Relaxed structures from a DFT study of the aqueous cleavage of the Si-O bond of Si(OH)3-OZr(OH)3 (a cluster model of a silicate of Zr) by OH⁻; 3 further explicit waters

They can include metastable forms and fragments. Learned potentials proposed many of the starting structures.

The reactants' complex (13 H, 11 O, 1 Si and 1 Zr atoms, charge -1, singlet), relaxed in B3LYP-D4 in a continuum of water:
26
pbc="F F F"
O 0.49 2.301 -0.718
Zr 0.455 1.094 1.036
O 2.222 1.671 1.843
O -0.08 -0.397 2.457
O 1.218 -0.434 -0.119
Si 1.239 -1.668 -1.145
O 0.733 -1.2 -2.641
O 0.369 -2.945 -0.587
O 2.738 -2.334 -1.358
O -0.669 2.49 2.025
O -1.536 -2.105 1.142
O -0.875 0.97 -2.484
O -1.656 0.438 0.097
H 0.187 3.215 -0.622
H 2.325 2.381 2.491
H -0.51 -0.085 3.266
H 0.131 -0.414 -2.674
H -0.36 -2.73 0.048
H 3.375 -1.817 -1.872
H -1.62 2.653 2.054
H -0.996 -1.534 1.78
H -1.239 1.491 -3.214
H -2.135 -2.646 1.676
H -1.629 0.51 -0.883
H -1.849 -0.501 0.311
H -0.326 1.597 -1.909

The products' complex (13 H, 11 O, 1 Si and 1 Zr atoms, charge -1, singlet), relaxed in B3LYP-D4 in a continuum of water:
26
pbc="F F F"
O 2.671 -2.432 -0.181
Zr 1.065 -1.293 -0.666
O 0.345 -2.628 -2.025
O -0.226 -1.942 0.878
O 1.981 -0.146 -2.203
Si -1.508 0.964 2.247
O -2.334 1.718 3.445
O -0.145 1.767 1.893
O -1.276 -0.552 2.781
O 1.547 0.357 0.568
O 0.491 1.979 -2.655
O -2.382 0.948 0.831
O -0.821 0.023 -1.264
H 3.331 -2.214 0.492
H -0.256 -2.568 -2.777
H -0.864 -2.633 0.649
H -2.544 2.658 3.344
H 0.553 1.243 1.358
H -0.855 -1.157 2.075
H 2.298 0.91 0.311
H 0.789 2.699 -2.079
H -3.236 0.488 0.835
H 1.166 1.244 -2.531
H -1.415 0.334 -0.543
H -0.527 0.836 -1.745
H 2.149 -0.603 -3.039

An intermediate (13 H, 11 O, 1 Si and 1 Zr atoms, charge -1, singlet), relaxed in B3LYP-D4 in a continuum of water:
26
pbc="F F F"
O -1.563 1.448 -2.929
Zr -0.704 0.045 -1.767
O -0.763 1.762 -0.134
O 1.276 0.655 -2.06
O 0.237 -0.967 -0.025
Si 1.436 -0.599 1.348
O 2.528 -0.36 2.689
O 2.488 0.067 0.247
O 1.292 -2.235 1.728
O -2.445 -0.622 -0.822
O -2.405 -0.583 1.904
O 0.239 0.461 1.967
O -0.619 -1.486 -3.081
H -1.847 2.342 -2.698
H -0.241 2.553 -0.34
H 1.489 1.559 -2.329
H 3.066 0.439 2.608
H 2.103 0.259 -0.65
H 1.828 -2.479 2.496
H -0.329 -1.708 0.241
H -1.505 -0.224 2.042
H -0.411 1.414 0.729
H -3.304 -0.372 -1.192
H 0.508 0.898 2.788
H 0.126 -1.655 -3.674
H -2.48 -0.614 0.916

An intermediate (13 H, 11 O, 1 Si and 1 Zr atoms, charge -1, singlet), relaxed in B3LYP-D4 in a continuum of water:
26
pbc="F F F"
O -2.089 -0.136 3.292
Zr -0.866 -0.403 1.702
O -1.786 0.895 0.242
O 0.55 -1.545 2.64
O 0.587 -0.826 -0.169
Si 0.647 -0.569 -1.863
O 1.955 0.264 -2.492
O 1.371 -2.1 -2.195
O -0.748 -0.927 -2.714
O -1.994 -1.935 0.931
O 1.472 2.652 -0.001
O -0.068 1.133 -1.522
O 0.309 1.35 1.954
H -1.939 0.52 3.987
H -0.864 1.081 -0.817
H 1.481 -1.674 2.418
H 2.644 -0.324 -2.831
H 0.77 -2.855 -2.136
H -1.408 -0.222 -2.761
H -2.24 -2.1 0.011
H 1.201 3.581 0.033
H -2.609 0.548 -0.131
H 1.035 2.21 0.796
H 1.043 -1.651 0.057
H 0.969 1.272 2.658
H 0.58 1.763 -1.089
